Relaxed structures from a DFT study of Zr on Cl's site in free-standing monolayer ZrNCl (β)

They can include metastable forms and reference structures, such as a clean host or a free molecule. Learned potentials proposed many of the starting structures, and made any amorphous part.

A slab (Cl53N54Zr55, net moment 3 μB), relaxed in HSE06:
162
Lattice="16.2183 9.3637 0 -16.2183 9.3637 0 0 0 22" pbc="T T F"
Cl -0.023 2.068 7.694
Cl 3.601 2.085 7.687
Cl -5.403 5.188 7.693
Cl -1.806 5.163 7.71
Cl 1.805 5.197 7.686
Cl 5.423 5.212 7.69
Cl 9.032 5.222 7.706
Cl -10.821 8.328 7.68
Cl -7.209 8.324 7.682
Cl -3.602 8.305 7.689
Cl 0 8.313 7.68
Cl 3.616 8.323 7.686
Cl 7.236 8.333 7.706
Cl 10.842 8.341 7.729
Cl 14.401 8.341 7.722
Cl -5.403 11.448 7.685
Cl -1.805 11.438 7.684
Cl 1.802 11.444 7.682
Cl 5.41 11.445 7.685
Cl 9.023 11.44 7.704
Cl 12.622 11.422 7.722
Cl -9.005 11.455 7.686
Cl -3.601 14.58 7.704
Cl -0.011 14.576 7.693
Cl 3.589 14.577 7.689
Cl 7.201 14.567 7.684
Cl 1.766 17.703 7.71
Zr 1.809 1.054 9.489
Zr -7.224 4.174 9.486
Zr -3.614 4.154 9.517
Zr 0.015 4.161 9.489
Zr 3.619 4.171 9.492
Zr 7.215 4.171 9.497
Zr -12.62 7.29 9.495
Zr -9.022 7.293 9.484
Zr -5.41 7.277 9.488
Zr -1.799 7.275 9.495
Zr 1.81 7.285 9.485
Zr 5.418 7.285 9.497
Zr 9.027 7.293 9.521
Zr -10.807 10.41 9.485
Zr -7.204 10.407 9.486
Zr -3.606 10.395 9.487
Zr 0.003 10.389 9.484
Zr 3.609 10.406 9.486
Zr 7.206 10.41 9.501
Zr 10.808 10.415 9.527
Zr 14.41 10.401 9.518
Zr -5.402 13.521 9.501
Zr -1.799 13.506 9.486
Zr 1.795 13.525 9.488
Zr 5.397 13.528 9.487
Zr -3.597 16.638 9.527
Zr -0.011 16.642 9.517
N 1.81 3.126 9.93
N -3.601 6.23 9.941
N 0.007 6.238 9.93
N 3.61 6.25 9.933
N -7.222 6.253 9.927
N 7.23 6.255 9.948
N -12.615 9.373 9.93
N -9.006 9.373 9.927
N -5.407 9.355 9.929
N -1.806 9.354 9.932
N 1.812 9.363 9.927
N 5.41 9.362 9.937
N -10.804 12.487 9.932
N -7.208 12.49 9.937
N -3.6 12.477 9.935
N 0.002 12.468 9.927
N 3.596 12.489 9.929
N 7.203 12.492 9.935
N 10.799 12.489 9.948
N -1.805 15.593 9.949
N 1.793 15.614 9.942
N 5.395 15.608 9.932
N -0.04 0.029 9.963
N -1.797 3.073 9.962
N 9.018 9.381 9.965
N 12.637 9.377 9.996
N -5.388 15.604 9.965
N -7.237 4.177 11.64
N 0.029 4.194 11.64
N 3.605 4.163 11.641
N -9.016 7.289 11.636
N -5.41 7.288 11.637
N -1.807 7.267 11.648
N 1.818 7.282 11.64
N 5.412 7.29 11.648
N -14.374 10.413 11.641
N -10.805 10.418 11.64
N -7.211 10.401 11.638
N -3.598 10.388 11.639
N 0.002 10.396 11.636
N 3.6 10.403 11.638
N -9.001 13.527 11.648
N -1.803 13.493 11.64
N 1.805 13.52 11.637
N 5.395 13.538 11.639
N 3.589 16.65 11.648
N -3.609 4.152 11.676
N 9.019 7.288 11.671
N 7.208 10.408 11.652
N 10.808 10.447 11.701
N -5.403 13.523 11.652
N -3.569 16.622 11.701
N -0.011 16.648 11.676
N 14.347 10.365 12.024
Zr 1.799 3.12 12.083
Zr 5.408 3.133 12.084
Zr -5.448 3.17 12.085
Zr -1.744 3.19 12.078
Zr -3.616 6.245 12.088
Zr 3.615 6.239 12.084
Zr 7.21 6.244 12.094
Zr -10.82 6.252 12.082
Zr -7.221 6.259 12.078
Zr 0.018 6.265 12.081
Zr 12.533 9.317 12.099
Zr -16.13 9.38 12.078
Zr -12.586 9.369 12.082
Zr -9.01 9.369 12.08
Zr -5.409 9.364 12.08
Zr -1.798 9.353 12.082
Zr 1.806 9.361 12.08
Zr 5.401 9.368 12.087
Zr 8.995 9.374 12.11
Zr -7.207 12.479 12.087
Zr -3.608 12.462 12.086
Zr 0.008 12.466 12.078
Zr 3.603 12.483 12.08
Zr 7.186 12.494 12.086
Zr -1.78 15.546 12.085
Zr -5.404 15.588 12.11
Zr 1.798 15.595 12.089
Cl 3.585 2.084 13.902
Cl -9.025 5.214 13.888
Cl -5.436 5.233 13.899
Cl -1.769 5.176 13.921
Cl 1.795 5.184 13.902
Cl 5.408 5.203 13.898
Cl -10.812 8.329 13.894
Cl -7.214 8.327 13.886
Cl -3.604 8.312 13.891
Cl 0.005 8.32 13.894
Cl 3.605 8.323 13.89
Cl 7.207 8.332 13.904
Cl 10.824 8.33 13.945
Cl -14.422 8.365 13.921
Cl -9.01 11.445 13.89
Cl -5.405 11.432 13.893
Cl -1.799 11.426 13.888
Cl 1.803 11.438 13.886
Cl 5.396 11.452 13.893
Cl 8.984 11.472 13.905
Cl -3.594 14.529 13.905
Cl 0.012 14.524 13.899
Cl -7.201 14.561 13.903
Cl 3.594 14.572 13.891
Zr -1.58 1.169 14.303
Cl -3.793 2.296 14.32
Cl -1.709 17.416 14.317

A slab (Cl53N54Zr55, charge -1), relaxed in r2SCAN+rVV10:
162
Lattice="16.2167 9.3627 0 -16.2167 9.3627 0 0 0 22" pbc="T T F"
Cl -0.011 2.075 7.728
Cl -5.413 5.195 7.715
Cl -1.809 5.199 7.721
Cl 1.811 5.212 7.705
Cl 5.422 5.212 7.715
Cl 9.024 5.216 7.731
Cl -10.804 8.319 7.704
Cl -7.207 8.324 7.712
Cl -3.607 8.32 7.715
Cl 0 8.331 7.704
Cl 3.616 8.328 7.713
Cl 7.228 8.329 7.731
Cl -12.6 11.447 7.705
Cl -5.405 11.447 7.716
Cl -1.808 11.44 7.716
Cl 1.803 11.444 7.712
Cl 5.408 11.443 7.716
Cl 9.013 11.436 7.734
Cl -8.999 11.452 7.713
Cl -3.609 14.572 7.734
Cl -0.01 14.562 7.715
Cl 3.599 14.564 7.715
Cl 7.2 14.562 7.716
Cl 1.796 17.681 7.721
Cl 10.837 8.338 7.764
Cl 14.392 8.339 7.767
Cl 12.616 11.417 7.767
Zr 1.814 1.05 9.514
Zr -7.22 4.168 9.529
Zr -3.618 4.162 9.545
Zr 0.014 4.167 9.514
Zr 3.618 4.17 9.528
Zr 7.211 4.17 9.537
Zr -12.614 7.284 9.531
Zr -9.018 7.289 9.527
Zr -5.412 7.279 9.528
Zr -1.802 7.281 9.531
Zr 1.808 7.291 9.521
Zr 5.414 7.282 9.537
Zr -10.801 10.405 9.521
Zr -7.202 10.408 9.529
Zr -3.609 10.398 9.531
Zr 0.001 10.393 9.527
Zr 3.61 10.406 9.529
Zr 7.208 10.406 9.543
Zr -5.403 13.524 9.543
Zr -1.803 13.511 9.529
Zr 1.795 13.521 9.528
Zr 5.398 13.523 9.531
Zr -0.007 16.633 9.545
Zr -1.782 1.053 9.637
Zr 9.024 7.291 9.559
Zr 12.618 7.289 9.576
Zr 10.819 10.404 9.576
N -1.805 3.122 9.964
N 1.817 3.131 9.958
N -3.604 6.249 9.979
N -7.223 6.25 9.974
N 0.007 6.255 9.963
N 3.604 6.252 9.973
N 7.223 6.252 9.99
N -12.599 9.363 9.963
N -8.998 9.369 9.973
N -5.408 9.355 9.977
N -1.809 9.36 9.978
N 1.813 9.37 9.973
N 5.409 9.358 9.983
N 9.009 9.373 10.008
N 16.215 9.36 9.964
N -10.802 12.48 9.973
N -7.21 12.49 9.983
N -3.603 12.478 9.982
N -0.001 12.467 9.974
N 3.595 12.486 9.977
N 7.202 12.487 9.982
N 10.795 12.481 9.989
N -5.398 15.6 10.008
N -1.813 15.593 9.989
N 1.807 15.602 9.979
N 5.399 15.6 9.978
N 12.641 9.38 10.055
N -3.632 4.174 11.722
N 0.043 4.219 11.678
N 3.604 4.162 11.695
N -9.014 7.285 11.697
N -5.419 7.292 11.698
N -1.812 7.267 11.707
N 1.821 7.287 11.695
N 5.409 7.291 11.705
N 9.008 7.282 11.726
N -14.344 10.412 11.678
N -10.798 10.418 11.695
N -7.212 10.402 11.699
N -3.599 10.389 11.701
N 0 10.398 11.697
N 3.6 10.401 11.699
N 7.207 10.405 11.711
N -9.001 13.524 11.705
N -5.405 13.524 11.711
N -1.808 13.492 11.699
N 1.803 13.509 11.698
N 5.395 13.536 11.701
N 8.978 13.535 11.699
N -0.003 16.615 11.722
N 3.585 16.645 11.707
N 10.802 10.435 11.753
N -3.581 16.622 11.753
N -1.802 1.041 12.057
Zr 1.788 3.113 12.129
Zr 5.404 3.134 12.141
Zr -5.439 3.157 12.137
Zr -1.748 3.228 12.114
Zr -3.626 6.249 12.143
Zr 3.613 6.235 12.141
Zr -10.82 6.25 12.144
Zr -7.22 6.251 12.142
Zr 0.021 6.272 12.131
Zr -16.098 9.357 12.114
Zr -12.578 9.367 12.131
Zr -9.009 9.366 12.142
Zr -5.41 9.365 12.144
Zr -1.799 9.352 12.144
Zr 1.804 9.362 12.142
Zr 5.402 9.366 12.15
Zr -7.207 12.48 12.15
Zr -3.609 12.466 12.149
Zr 0.001 12.469 12.142
Zr 3.603 12.48 12.144
Zr 7.188 12.489 12.15
Zr -1.788 15.558 12.137
Zr 1.796 15.583 12.143
Zr 7.206 6.241 12.154
Zr 12.57 9.338 12.182
Zr 9.001 9.369 12.167
Zr -5.405 15.595 12.167
Cl 3.584 2.082 13.974
Cl -9.024 5.211 13.965
Cl -5.424 5.21 13.981
Cl -1.772 5.152 14.004
Cl 1.794 5.185 13.974
Cl 5.404 5.201 13.97
Cl -10.812 8.327 13.969
Cl -7.214 8.325 13.963
Cl -3.606 8.312 13.968
Cl 0.003 8.32 13.969
Cl 3.602 8.321 13.965
Cl 7.201 8.327 13.977
Cl 10.801 8.317 14.005
Cl -14.443 8.374 14.004
Cl -9.012 11.444 13.965
Cl -5.406 11.433 13.971
Cl -1.801 11.427 13.965
Cl 1.8 11.437 13.963
Cl 5.396 11.449 13.971
Cl 8.992 11.464 13.981
Cl -3.595 14.54 13.981
Cl -0.002 14.546 13.981
Cl -7.208 14.557 13.977
Cl 3.593 14.568 13.968
Cl 12.492 11.455 14.244
Cl -1.853 17.577 14.243
Zr -1.315 1.323 14.296

A slab (Cl53N54Zr55, charge -1), relaxed in r2SCAN+rVV10:
162
Lattice="16.2167 9.3627 0 -16.2167 9.3627 0 0 0 22" pbc="T T F"
Cl 0.011 2.07 7.539
Cl -5.431 5.204 7.497
Cl -1.813 5.208 7.491
Cl 1.812 5.215 7.529
Cl 5.407 5.189 7.525
Cl -7.233 8.332 7.514
Cl -3.619 8.339 7.494
Cl 0.008 8.332 7.508
Cl 3.602 8.312 7.525
Cl 7.211 8.322 7.511
Cl 10.821 8.322 7.51
Cl -9.033 11.449 7.544
Cl 1.806 11.413 7.542
Cl 5.393 11.44 7.522
Cl 8.998 11.445 7.507
Cl 12.613 11.441 7.512
Cl -5.413 11.457 7.51
Cl -1.796 11.453 7.514
Cl -7.2 14.565 7.516
Cl -3.588 14.574 7.523
Cl 0.016 14.559 7.536
Cl 3.595 14.559 7.544
Cl 7.178 14.571 7.527
Cl -1.771 17.688 7.541
Cl -14.395 8.339 7.588
Cl -10.843 8.333 7.562
Cl -12.619 11.423 7.576
Zr -1.796 1.044 9.337
Zr -3.624 4.17 9.314
Zr -0.026 4.171 9.312
Zr 7.212 4.17 9.343
Zr -5.432 7.286 9.317
Zr -1.836 7.305 9.293
Zr 1.802 7.266 9.346
Zr 5.433 7.288 9.32
Zr 9.032 7.286 9.328
Zr -7.209 10.407 9.336
Zr -3.614 10.423 9.32
Zr -0.001 10.384 9.343
Zr 7.21 10.414 9.328
Zr 10.809 10.403 9.324
Zr -5.404 13.531 9.333
Zr -1.79 13.52 9.34
Zr 5.391 13.515 9.349
Zr 9 13.526 9.326
Zr -3.587 16.65 9.342
Zr 3.606 4.156 9.36
Zr -9.029 7.286 9.35
Zr -10.818 10.404 9.382
Zr 3.605 10.38 9.352
Zr 1.802 13.506 9.351
Zr 0.012 16.639 9.372
Zr 3.597 16.639 9.387
Zr 1.808 1.059 9.456
N -3.628 6.256 9.748
N -0.027 6.269 9.75
N -1.819 3.127 9.763
N 1.784 3.143 9.75
N 5.401 3.129 9.817
N -7.231 6.241 9.773
N 3.621 6.243 9.781
N 7.231 6.252 9.773
N 1.802 9.321 9.81
N -16.185 9.376 9.806
N -9.008 9.373 9.798
N -5.403 9.364 9.768
N -1.821 9.378 9.762
N 5.42 9.363 9.777
N 9.004 9.363 9.772
N 12.613 9.372 9.777
N -7.212 12.487 9.783
N -3.602 12.502 9.776
N 0.007 12.457 9.79
N 3.593 12.455 9.798
N 7.201 12.494 9.78
N 10.805 12.479 9.764
N -5.384 15.606 9.78
N -1.797 15.597 9.794
N 1.805 15.59 9.81
N 5.398 15.592 9.808
N -12.625 9.36 9.861
N -1.845 1.064 11.504
N -3.621 4.162 11.479
N -0.045 4.242 11.505
N -9.013 7.269 11.513
N -5.418 7.294 11.486
N -1.874 7.317 11.464
N 5.467 7.308 11.489
N 9.021 7.294 11.498
N -10.775 10.426 11.544
N -7.207 10.412 11.503
N -3.611 10.405 11.491
N 0.012 10.38 11.512
N 3.588 10.375 11.521
N 7.216 10.399 11.499
N 10.816 10.416 11.497
N -8.997 13.525 11.512
N -5.392 13.537 11.502
N -1.804 13.516 11.509
N 1.8 13.48 11.52
N 5.406 13.511 11.518
N 8.996 13.528 11.494
N -3.587 16.64 11.513
N 0.018 16.619 11.544
N 3.585 4.205 11.6
N 1.797 7.176 11.573
N 3.579 16.621 11.569
N -14.381 10.399 11.848
Zr -5.414 3.132 11.933
Zr -1.811 3.129 11.921
Zr 1.733 3.221 11.909
Zr -7.211 6.242 11.941
Zr -3.64 6.24 11.922
Zr 7.243 6.248 11.945
Zr -0.097 6.293 11.881
Zr 3.685 6.277 11.904
Zr 10.823 6.251 11.948
Zr -5.41 9.368 11.937
Zr -1.821 9.377 11.935
Zr 5.421 9.373 11.947
Zr 9.019 9.371 11.941
Zr 12.596 9.365 11.942
Zr -7.189 12.49 11.948
Zr -3.605 12.484 11.945
Zr 7.21 12.478 11.948
Zr 5.429 3.148 11.966
Zr -12.551 9.328 11.989
Zr 1.797 9.321 11.969
Zr -8.991 9.357 11.958
Zr 16.135 9.365 11.95
Zr -0.007 12.46 11.955
Zr 3.606 12.458 11.962
Zr -1.791 15.591 11.959
Zr 1.791 15.554 11.961
Zr 5.404 15.585 11.97
Cl -3.582 2.099 13.771
Cl -5.411 5.205 13.759
Cl -1.823 5.217 13.75
Cl 5.407 5.219 13.794
Cl 9.024 5.212 13.77
Cl -10.771 8.27 13.8
Cl -7.197 8.322 13.769
Cl -3.616 8.324 13.752
Cl -0.019 8.274 13.773
Cl 3.605 8.271 13.78
Cl 7.222 8.327 13.765
Cl 10.815 8.333 13.771
Cl 14.418 8.362 13.8
Cl -5.397 11.447 13.766
Cl -1.807 11.427 13.77
Cl 1.797 11.401 13.778
Cl 5.409 11.423 13.778
Cl 9.016 11.446 13.764
Cl -8.963 11.46 13.778
Cl -0.002 14.536 13.795
Cl 3.595 14.532 13.796
Cl 7.214 14.548 13.772
Cl -3.598 14.566 13.772
Zr 1.439 1.491 14.122
Cl -12.289 11.251 14.051
Cl 1.777 17.639 14.074
Cl 1.353 3.969 14.509

A slab (Cl53N54Zr55, charge -1, net moment 2 μB), relaxed in r2SCAN+rVV10:
162
Lattice="16.2167 9.3627 0 -16.2167 9.3627 0 0 0 22" pbc="T T F"
Cl -0.016 2.076 7.697
Cl 3.606 2.086 7.687
Cl -9.015 5.203 7.682
Cl -5.402 5.189 7.695
Cl -1.804 5.175 7.707
Cl 1.809 5.203 7.682
Cl 5.423 5.212 7.694
Cl 9.03 5.22 7.708
Cl -10.816 8.327 7.685
Cl -7.206 8.325 7.684
Cl -3.601 8.31 7.685
Cl 0.001 8.318 7.685
Cl 3.616 8.324 7.688
Cl 7.233 8.33 7.701
Cl 10.842 8.339 7.735
Cl 14.398 8.341 7.728
Cl -5.402 11.449 7.692
Cl -1.804 11.439 7.688
Cl 1.803 11.443 7.681
Cl 5.41 11.444 7.69
Cl 9.022 11.439 7.705
Cl 12.625 11.42 7.722
Cl -9.001 11.455 7.684
Cl -3.601 14.577 7.704
Cl -0.009 14.575 7.698
Cl 3.592 14.574 7.691
Cl 1.773 17.699 7.705
Zr 1.815 1.048 9.502
Zr -7.227 4.174 9.501
Zr -3.609 4.153 9.525
Zr 0.024 4.171 9.502
Zr 3.613 4.171 9.506
Zr -12.624 7.29 9.511
Zr -9.016 7.286 9.5
Zr -5.405 7.285 9.502
Zr -1.804 7.277 9.51
Zr 1.814 7.281 9.501
Zr 5.421 7.29 9.512
Zr 9.018 7.292 9.535
Zr -10.799 10.414 9.5
Zr -7.208 10.41 9.503
Zr -3.603 10.39 9.505
Zr 0.007 10.396 9.501
Zr 3.604 10.407 9.502
Zr 7.21 10.403 9.515
Zr 10.814 10.416 9.543
Zr 14.402 10.405 9.55
Zr -8.999 13.528 9.513
Zr -5.395 13.527 9.519
Zr -1.805 13.508 9.505
Zr 1.8 13.518 9.504
Zr 5.402 13.532 9.504
Zr -3.594 16.633 9.548
Zr -0.004 16.648 9.529
N 1.809 3.116 9.945
N 5.408 3.133 9.949
N -10.827 6.254 9.949
N -7.206 6.254 9.943
N 0.002 6.255 9.946
N 3.623 6.251 9.95
N -12.594 9.373 9.945
N -9.006 9.36 9.944
N -5.413 9.366 9.947
N -1.792 9.356 9.95
N 1.808 9.354 9.945
N -0.004 12.478 9.946
N 3.611 12.489 9.946
N -0.042 0.044 9.965
N -5.425 3.135 9.961
N -1.773 3.092 9.97
N -3.608 6.224 9.954
N 7.221 6.241 9.964
N 10.818 6.252 9.982
N 5.403 9.371 9.954
N 9.028 9.378 9.979
N 12.629 9.358 10.021
N -7.193 12.492 9.955
N -3.605 12.465 9.954
N 7.198 12.478 9.951
N -1.79 15.594 9.964
N 1.791 15.597 9.956
N 1.845 1.068 11.669
N -7.219 4.174 11.67
N -3.623 4.177 11.696
N 0.025 4.185 11.671
N 3.621 4.163 11.673
N 7.213 4.175 11.681
N -12.613 7.285 11.681
N -9.018 7.301 11.668
N -5.418 7.279 11.669
N -1.792 7.266 11.682
N 1.815 7.296 11.673
N 5.405 7.28 11.68
N 9.029 7.285 11.702
N -10.808 10.407 11.672
N -7.196 10.401 11.671
N -3.603 10.4 11.673
N -0.004 10.385 11.669
N 3.615 10.401 11.671
N 7.202 10.42 11.683
N 10.793 10.426 11.723
N -5.409 13.512 11.686
N -1.787 13.491 11.674
N 1.801 13.529 11.67
N 5.389 13.526 11.672
N -3.582 16.64 11.734
N -0.019 16.622 11.704
N 14.389 10.384 12.04
Zr 1.808 3.13 12.116
Zr 5.413 3.128 12.117
Zr -5.437 3.158 12.113
Zr -1.764 3.204 12.096
Zr -10.812 6.246 12.114
Zr 3.61 6.239 12.117
Zr 7.212 6.25 12.127
Zr -7.225 6.255 12.111
Zr -3.616 6.254 12.118
Zr 0.024 6.26 12.113
Zr 12.547 9.336 12.139
Zr -16.107 9.359 12.096
Zr -12.588 9.368 12.111
Zr -9.004 9.374 12.113
Zr -5.403 9.36 12.114
Zr -1.804 9.352 12.116
Zr 1.81 9.368 12.114
Zr 5.407 9.363 12.12
Zr 8.988 9.37 12.14
Zr -7.211 12.479 12.121
Zr -3.603 12.47 12.12
Zr 0.013 12.461 12.113
Zr 3.598 12.481 12.114
Zr 7.192 12.498 12.118
Zr -1.79 15.549 12.116
Zr -5.4 15.585 12.144
Zr 1.8 15.597 12.12
Cl 3.592 2.084 13.949
Cl -9.02 5.213 13.939
Cl -5.428 5.225 13.943
Cl 5.408 5.204 13.942
Cl -10.81 8.329 13.937
Cl -7.211 8.326 13.933
Cl -3.603 8.312 13.943
Cl 0.006 8.319 13.939
Cl 3.605 8.323 13.938
Cl -9.008 11.444 13.943
Cl -5.403 11.432 13.939
Cl -1.797 11.426 13.936
Cl 1.804 11.437 13.939
Cl 5.398 11.452 13.937
Cl 0.011 14.528 13.945
Cl 3.596 14.571 13.938
Cl -1.777 5.167 13.973
Cl 1.796 5.187 13.954
Cl 7.205 8.33 13.955
Cl 10.817 8.329 13.986
Cl -14.424 8.364 13.973
Cl 8.986 11.468 13.951
Cl -3.593 14.532 13.959
Cl -7.202 14.56 13.952
Zr -1.481 1.212 14.308
Cl -3.787 2.218 14.276
Cl -1.743 17.447 14.319

A slab (Cl53N54Zr55, charge -1), relaxed in r2SCAN+rVV10:
162
Lattice="16.2167 9.3627 0 -16.2167 9.3627 0 0 0 22" pbc="T T F"
Cl -0.012 2.076 7.537
Cl 1.805 5.211 7.495
Cl 5.43 5.216 7.482
Cl -10.811 8.305 7.516
Cl -7.201 8.307 7.526
Cl -3.601 8.301 7.545
Cl -0.015 8.332 7.517
Cl 7.232 8.35 7.519
Cl 3.614 8.351 7.495
Cl -12.604 11.442 7.495
Cl -8.979 11.438 7.494
Cl -5.376 11.437 7.528
Cl 1.793 11.457 7.524
Cl 5.415 11.473 7.528
Cl -7.172 14.573 7.519
Cl 3.587 14.577 7.545
Cl 1.794 17.665 7.549
Cl -5.414 5.183 7.557
Cl -1.824 5.206 7.551
Cl 10.843 8.342 7.576
Cl 14.395 8.33 7.604
Cl -1.805 11.415 7.557
Cl 12.611 11.423 7.605
Cl 9.029 11.468 7.571
Cl -3.574 14.569 7.569
Cl -0.02 14.566 7.554
Cl 7.181 14.576 7.557
Zr 1.812 1.052 9.321
Zr 0.016 4.165 9.323
Zr 3.63 4.177 9.303
Zr 7.225 4.175 9.311
Zr -5.436 7.28 9.344
Zr 1.828 7.308 9.297
Zr 5.427 7.291 9.312
Zr 9.026 7.293 9.35
Zr -10.775 10.414 9.296
Zr -7.189 10.409 9.329
Zr 3.618 10.418 9.329
Zr 1.784 13.498 9.343
Zr -3.604 4.149 9.398
Zr -7.207 4.169 9.382
Zr -9.04 7.287 9.355
Zr -1.806 7.256 9.364
Zr 12.615 7.283 9.409
Zr -3.597 10.385 9.366
Zr -0.009 10.375 9.355
Zr 7.206 10.422 9.354
Zr 10.814 10.405 9.41
Zr -5.389 13.514 9.353
Zr -1.795 13.522 9.38
Zr 5.394 13.539 9.366
Zr -0.01 16.65 9.394
Zr 3.577 16.656 9.363
Zr 14.408 10.402 9.472
N 3.62 6.259 9.741
N -10.792 12.49 9.741
N 0.004 0.019 9.768
N -1.783 3.121 9.772
N 1.821 3.13 9.757
N -3.627 6.24 9.809
N -7.246 6.251 9.805
N 0.027 6.265 9.758
N 7.226 6.251 9.762
N -1.811 9.31 9.825
N -12.578 9.377 9.757
N -8.981 9.364 9.77
N -5.403 9.355 9.791
N 1.818 9.384 9.77
N 5.409 9.365 9.774
N 8.996 9.376 9.811
N -0.014 12.446 9.804
N -7.202 12.489 9.774
N -3.583 12.468 9.813
N 3.6 12.494 9.79
N 7.205 12.507 9.814
N -5.406 15.587 9.81
N 1.789 15.583 9.808
N 5.351 15.624 9.825
N -5.393 3.127 9.856
N 12.614 9.361 9.886
N -1.789 15.615 9.854
N 0.053 4.238 11.51
N 3.624 4.171 11.464
N -9.038 7.29 11.526
N -5.462 7.31 11.512
N 1.868 7.305 11.467
N 5.419 7.298 11.481
N 8.995 7.273 11.509
N -14.32 10.411 11.507
N -10.762 10.449 11.467
N -7.208 10.402 11.501
N -3.582 10.373 11.535
N -0.01 10.376 11.525
N 3.603 10.401 11.501
N 7.199 10.414 11.52
N -8.988 13.531 11.481
N -5.404 13.511 11.52
N -1.803 13.505 11.548
N 1.8 13.465 11.511
N 8.994 13.529 11.549
N 5.386 13.559 11.535
N -3.574 4.186 11.637
N -1.808 7.173 11.591
N 10.771 10.424 11.571
N -3.605 16.601 11.57
N 0.031 16.66 11.632
N 3.506 16.69 11.589
Zr 1.813 3.128 11.911
Zr -1.717 3.175 11.928
Zr 5.425 3.155 11.917
Zr 3.642 6.242 11.918
Zr 7.207 6.242 11.935
Zr -3.685 6.263 11.932
Zr 0.092 6.284 11.89
Zr -16.125 9.405 11.922
Zr -12.532 9.421 11.888
Zr -9 9.377 11.943
Zr 1.817 9.365 11.943
Zr 5.405 9.367 11.945
N 14.382 10.382 11.856
Zr -7.205 12.481 11.945
Zr 1.778 15.524 11.93
Zr -5.422 3.14 12.01
Zr -10.849 6.271 11.985
Zr -7.243 6.25 11.972
Zr -1.797 9.315 11.985
Zr 12.531 9.315 12.032
Zr -5.415 9.376 11.961
Zr 8.982 9.358 11.974
Zr -0.009 12.449 11.972
Zr -3.608 12.461 11.975
Zr 3.609 12.468 11.96
Zr 7.185 12.493 11.975
Zr -5.423 15.583 11.973
Zr -1.795 15.579 12.008
Cl 3.621 2.104 13.743
Cl 1.833 5.207 13.744
Cl -9.044 5.228 13.795
Cl -5.411 5.224 13.823
Cl 5.413 5.206 13.753
Cl -7.228 8.338 13.781
Cl -3.605 8.275 13.796
Cl 0.022 8.268 13.785
Cl 3.614 8.317 13.757
Cl 7.18 8.317 13.772
Cl 10.702 8.259 13.803
Cl -10.851 8.369 13.785
Cl -5.411 11.425 13.786
Cl -1.795 11.402 13.794
Cl 1.805 11.42 13.781
Cl 5.386 11.449 13.786
Cl -9.011 11.455 13.757
Cl 8.957 11.46 13.804
Cl -7.226 14.543 13.771
Cl -3.616 14.509 13.803
Cl 0.016 14.552 13.822
Cl 3.56 14.589 13.794
Zr -1.274 1.34 14.105
Cl 14.072 8.207 14.071
Cl 12.349 11.203 14.07
Cl -1.307 3.84 14.518
Cl -15.34 9.405 14.502
